Relaxed structures from a DFT study of these cases:
- As in place of one Mo atom 1.1 Å below the Si-terminated tetragonal MoSi2(112) surface
- As in place of one Mo atom 3.1 Å below the Si-terminated tetragonal MoSi2(112) surface
- As in place of one Mo atom 5.0 Å below the Si-terminated tetragonal MoSi2(112) surface

They can include metastable forms, forms that only their symmetry keeps from distorting, and reference structures, such as a clean host or a free molecule. Many lattices were held, and may come from another functional. Learned potentials proposed many of the starting structures, and made any amorphous part.

A slab (1 As, 19 Mo and 48 Si atoms), relaxed in rev-vdW-DF2 with the first 20 atoms held:
68
Lattice="9.0932 0 0 -4.5466 9.0856 0 0 0 24" pbc="T T F"
Si 2.273 3.452 5.5
Si 6.82 3.452 5.5
Si -2.273 7.995 5.5
Si 2.273 7.995 5.5
Si 0 2.289 6.172
Si 4.546 2.289 6.172
Si 0 6.832 6.172
Si 4.546 6.832 6.172
Mo 2.273 1.168 6.82
Mo 6.82 1.168 6.82
Mo -2.273 5.711 6.82
Mo 2.273 5.711 6.82
Si 0 0.047 7.468
Si 4.546 0.047 7.468
Si 0 4.59 7.468
Si 4.546 4.59 7.468
Si 2.273 3.426 8.141
Si 6.82 3.426 8.141
Si -2.273 7.969 8.141
Si 2.273 7.969 8.141
Mo 0.004 2.294 8.802
Mo 4.543 2.293 8.795
Mo -0.003 6.838 8.796
Mo 4.55 6.839 8.795
Si 2.271 1.159 9.402
Si 6.821 1.165 9.403
Si -2.275 5.702 9.415
Si 2.275 5.712 9.401
Si -0.002 0.008 10.103
Si 4.554 0.006 10.089
Si -0.003 4.549 10.098
Si 4.547 4.551 10.098
Mo 2.28 7.973 10.747
Mo 2.263 3.425 10.761
Mo 6.821 3.421 10.752
Mo -2.275 7.95 10.765
Si -0.01 2.3 11.434
Si 4.548 2.293 11.406
Si 0.009 6.832 11.413
Si 4.548 6.837 11.434
Si 2.254 1.154 12.079
Si 6.83 1.175 12.104
Si -2.28 5.637 12.105
Si 2.288 5.699 12.072
Mo 0.005 0 12.739
Mo 4.551 0.022 12.688
Mo 4.524 4.531 12.712
Mo 0.007 4.571 12.729
Si -2.211 8.011 13.242
Si 2.252 3.382 13.336
Si 2.261 7.969 13.31
Si 6.828 3.483 13.364
Si 4.497 2.233 14.092
Si 0.046 6.833 14.11
Si -0.037 2.305 14.19
Si 4.59 6.766 14.158
Mo 2.255 1.06 14.644
Mo 2.31 5.676 14.606
Mo 6.783 1.194 14.654
Si 0.173 4.548 15.339
Si 4.359 4.474 15.342
Si -0.027 9.054 15.318
Si 0.004 0.103 15.374
Si -2.508 7.286 15.451
Si 2.209 3.266 15.836
Si 2.45 7.927 15.755
Si 6.394 3.437 15.899
As -1.516 5.345 16.817

A slab (1 As, 19 Mo and 48 Si atoms), relaxed in rev-vdW-DF2 with the first 20 atoms held:
68
Lattice="9.0932 0 0 -4.5466 9.0856 0 0 0 24" pbc="T T F"
Si 2.273 3.452 5.5
Si 6.82 3.452 5.5
Si -2.273 7.995 5.5
Si 2.273 7.995 5.5
Si 0 2.289 6.172
Si 4.546 2.289 6.172
Si 0 6.832 6.172
Si 4.546 6.832 6.172
Mo 2.273 1.168 6.82
Mo 6.82 1.168 6.82
Mo -2.273 5.711 6.82
Mo 2.273 5.711 6.82
Si 0 0.047 7.468
Si 4.546 0.047 7.468
Si 0 4.59 7.468
Si 4.546 4.59 7.468
Si 2.273 3.426 8.141
Si 6.82 3.426 8.141
Si -2.273 7.969 8.141
Si 2.273 7.969 8.141
Mo 0.004 2.293 8.795
Mo 4.544 2.293 8.801
Mo -0.003 6.84 8.795
Mo 4.55 6.838 8.796
Si 2.275 1.159 9.401
Si 6.819 1.165 9.402
Si -2.271 5.702 9.414
Si 2.272 5.713 9.401
Si 4.549 0.008 10.104
Si 9.086 0.006 10.089
Si 4.55 4.549 10.099
Si 0 4.552 10.097
Mo 2.267 7.973 10.748
Mo 2.283 3.426 10.761
Mo 6.817 3.421 10.752
Mo -2.273 7.95 10.765
Si -0.003 2.294 11.405
Si 4.556 2.3 11.435
Si -0.002 6.837 11.436
Si 4.537 6.832 11.412
Si 2.291 1.156 12.077
Si 6.808 1.176 12.105
Si -2.266 5.636 12.099
Si 2.259 5.698 12.071
Mo -0.006 0.021 12.686
Mo 4.538 0.001 12.739
Mo 0.024 4.53 12.707
Mo 4.54 4.571 12.73
Si -2.337 8.015 13.243
Si 2.292 3.381 13.338
Si 2.287 7.968 13.315
Si 6.813 3.485 13.37
Si 0.044 2.226 14.083
Si 4.5 6.829 14.105
Si 4.583 2.306 14.196
Si -0.043 6.769 14.163
Mo 2.284 1.065 14.642
Mo 2.238 5.67 14.607
Mo 6.853 1.189 14.652
Si 0.182 4.469 15.324
Si 4.383 4.558 15.339
Si -4.524 9.048 15.312
Si 4.535 0.102 15.379
Si -2.056 7.279 15.45
Si 2.369 3.268 15.843
Si 2.078 7.919 15.761
Si 7.244 3.43 15.899
As 6.066 5.337 16.832

A slab (1 As, 19 Mo and 48 Si atoms), relaxed in rev-vdW-DF2 with the first 20 atoms held:
68
Lattice="9.0932 0 0 -4.5466 9.0856 0 0 0 24" pbc="T T F"
Si 2.273 3.452 5.5
Si 6.82 3.452 5.5
Si -2.273 7.995 5.5
Si 2.273 7.995 5.5
Si 0 2.289 6.172
Si 4.546 2.289 6.172
Si 0 6.832 6.172
Si 4.546 6.832 6.172
Mo 2.273 1.168 6.82
Mo 6.82 1.168 6.82
Mo -2.273 5.711 6.82
Mo 2.273 5.711 6.82
Si 0 0.047 7.468
Si 4.546 0.047 7.468
Si 0 4.59 7.468
Si 4.546 4.59 7.468
Si 2.273 3.426 8.141
Si 6.82 3.426 8.141
Si -2.273 7.969 8.141
Si 2.273 7.969 8.141
Mo 0.005 2.292 8.808
Mo 4.543 2.293 8.803
Mo -0.002 6.838 8.799
Mo 4.548 6.837 8.8
Si 2.275 1.16 9.402
Si 6.82 1.166 9.405
Si -2.271 5.704 9.418
Si 2.27 5.708 9.401
Si 4.55 0.006 10.101
Si 9.086 0.008 10.099
Si -0.005 4.549 10.095
Si 4.551 4.543 10.097
Mo 2.281 3.426 10.771
Mo 6.817 3.42 10.765
Mo -2.27 7.958 10.769
Mo 2.268 7.971 10.758
Si -0.005 2.293 11.422
Si 4.553 2.289 11.415
Si -0.001 6.834 11.411
Si 4.544 6.831 11.375
Si 2.28 1.146 12.087
Si 6.82 1.161 12.105
Si -2.272 5.674 12.114
Si 2.263 5.697 12.076
Mo 4.543 0.016 12.738
Mo 0.012 4.553 12.708
Mo 4.543 4.571 12.741
Mo -4.543 9.082 12.739
Si 2.263 3.403 13.331
Si -2.317 7.992 13.277
Si 2.286 7.95 13.336
Si 6.828 3.498 13.356
Si 4.506 6.781 14.014
Si 0.012 2.304 14.132
Si 4.574 2.264 14.086
Si -0.021 6.748 14.123
Mo 2.287 1.119 14.649
Mo 6.843 1.086 14.648
Mo 2.236 5.637 14.624
Si -0.05 4.563 15.329
Si 0.026 0.132 15.377
Si 4.554 0.142 15.392
Si 4.696 4.596 15.351
Si -1.823 7.579 15.535
Si 2.425 3.341 15.79
Si 6.896 3.333 15.786
Si 2.023 7.859 15.795
As 5.12 6.841 16.466

A slab (1 As, 19 Mo and 48 Si atoms), relaxed in rev-vdW-DF2 with the first 20 atoms held:
68
Lattice="9.0932 0 0 -4.5466 9.0856 0 0 0 24" pbc="T T F"
Si 2.273 3.452 5.5
Si 6.82 3.452 5.5
Si -2.273 7.995 5.5
Si 2.273 7.995 5.5
Si 0 2.289 6.172
Si 4.546 2.289 6.172
Si 0 6.832 6.172
Si 4.546 6.832 6.172
Mo 2.273 1.168 6.82
Mo 6.82 1.168 6.82
Mo -2.273 5.711 6.82
Mo 2.273 5.711 6.82
Si 0 0.047 7.468
Si 4.546 0.047 7.468
Si 0 4.59 7.468
Si 4.546 4.59 7.468
Si 2.273 3.426 8.141
Si 6.82 3.426 8.141
Si -2.273 7.969 8.141
Si 2.273 7.969 8.141
Mo 0 2.293 8.809
Mo 4.547 2.296 8.796
Mo 0 6.839 8.83
Mo 4.547 6.831 8.782
Si 2.275 1.157 9.393
Si 6.818 1.157 9.392
Si -2.279 5.699 9.401
Si 2.28 5.699 9.402
Si 4.547 0.022 10.102
Si 0 4.543 10.115
Si 4.548 4.554 10.096
Si 0 0.001 10.168
Mo 2.284 3.416 10.761
Mo 6.81 3.415 10.76
Mo -2.273 7.961 10.759
Mo 2.274 7.962 10.759
Si 0 2.331 11.419
Si 4.547 2.306 11.422
Si 4.548 6.853 11.362
Si 0.001 6.828 11.452
Si 2.268 1.125 12.053
Si 6.826 1.126 12.052
Si -2.274 5.676 12.079
Si 2.278 5.677 12.082
Mo 4.546 0.036 12.706
Mo 0.003 4.533 12.728
Mo 4.549 4.608 12.721
Si 2.25 3.393 13.343
Si -2.054 7.893 13.296
Si 2.059 7.898 13.295
Si 6.847 3.395 13.351
As 0.005 0.086 13.556
Si 4.552 2.256 14.134
Si 4.548 6.663 14.341
Si 0.004 6.886 14.405
Si 0.001 2.499 14.483
Mo 2.253 1.112 14.625
Mo 6.841 1.108 14.613
Mo -2.271 5.645 14.642
Mo 2.278 5.642 14.649
Si 4.566 4.451 15.319
Si 4.55 0.049 15.378
Si 0.002 4.646 15.425
Si -2.681 7.879 15.746
Si 2.68 7.886 15.741
Si 2.367 3.325 15.902
Si 6.787 3.322 15.934
Si 0.008 0.385 16.232

A slab (1 As, 19 Mo and 48 Si atoms), relaxed in rev-vdW-DF2 with the first 20 atoms held:
68
Lattice="9.0932 0 0 -4.5466 9.0856 0 0 0 24" pbc="T T F"
Si 2.273 3.452 5.5
Si 6.82 3.452 5.5
Si -2.273 7.995 5.5
Si 2.273 7.995 5.5
Si 0 2.289 6.172
Si 4.546 2.289 6.172
Si 0 6.832 6.172
Si 4.546 6.832 6.172
Mo 2.273 1.168 6.82
Mo 6.82 1.168 6.82
Mo -2.273 5.711 6.82
Mo 2.273 5.711 6.82
Si 0 0.047 7.468
Si 4.546 0.047 7.468
Si 0 4.59 7.468
Si 4.546 4.59 7.468
Si 2.273 3.426 8.141
Si 6.82 3.426 8.141
Si -2.273 7.969 8.141
Si 2.273 7.969 8.141
Mo 0.002 2.285 8.823
Mo 4.545 2.284 8.822
Mo -0.008 6.833 8.816
Mo 4.554 6.833 8.816
Si 2.274 5.68 9.346
Si 2.273 1.181 9.403
Si 6.82 1.229 9.361
Si -2.273 5.694 9.423
Si 0.092 0.009 10.076
Si 4.455 0.007 10.076
Si 0.01 4.555 10.115
Si 4.535 4.554 10.114
Mo 2.274 3.438 10.768
Mo 6.818 3.415 10.787
Mo -2.274 7.963 10.77
As 2.274 8.088 11.11
Si -0.001 2.292 11.458
Si 4.547 2.293 11.459
Si -0.105 6.807 11.454
Si 4.654 6.807 11.454
Si 2.274 1.124 12.091
Si -2.272 5.66 12.122
Si 2.272 5.611 12.222
Si 6.818 1.296 12.256
Mo -0.001 4.552 12.731
Mo 4.546 4.555 12.732
Mo 0.048 9.07 12.706
Mo 4.498 9.068 12.706
Si 2.274 3.376 13.365
Si 6.817 3.45 13.432
Si -2.273 7.93 13.363
Si 2.273 7.947 13.677
Si -0.003 2.305 14.291
Si 4.545 2.306 14.293
Si -0.007 6.828 14.306
Si 4.549 6.828 14.309
Mo 2.271 1.089 14.626
Mo 6.817 1.138 14.713
Mo 2.269 5.626 14.716
Mo -2.275 5.66 14.673
Si -0.013 4.54 15.364
Si 4.541 4.539 15.364
Si 0.001 9.083 15.356
Si 4.515 9.083 15.358
Si 2.233 3.307 15.881
Si -2.347 7.89 15.908
Si 6.789 3.362 15.973
Si 2.186 7.881 16.147
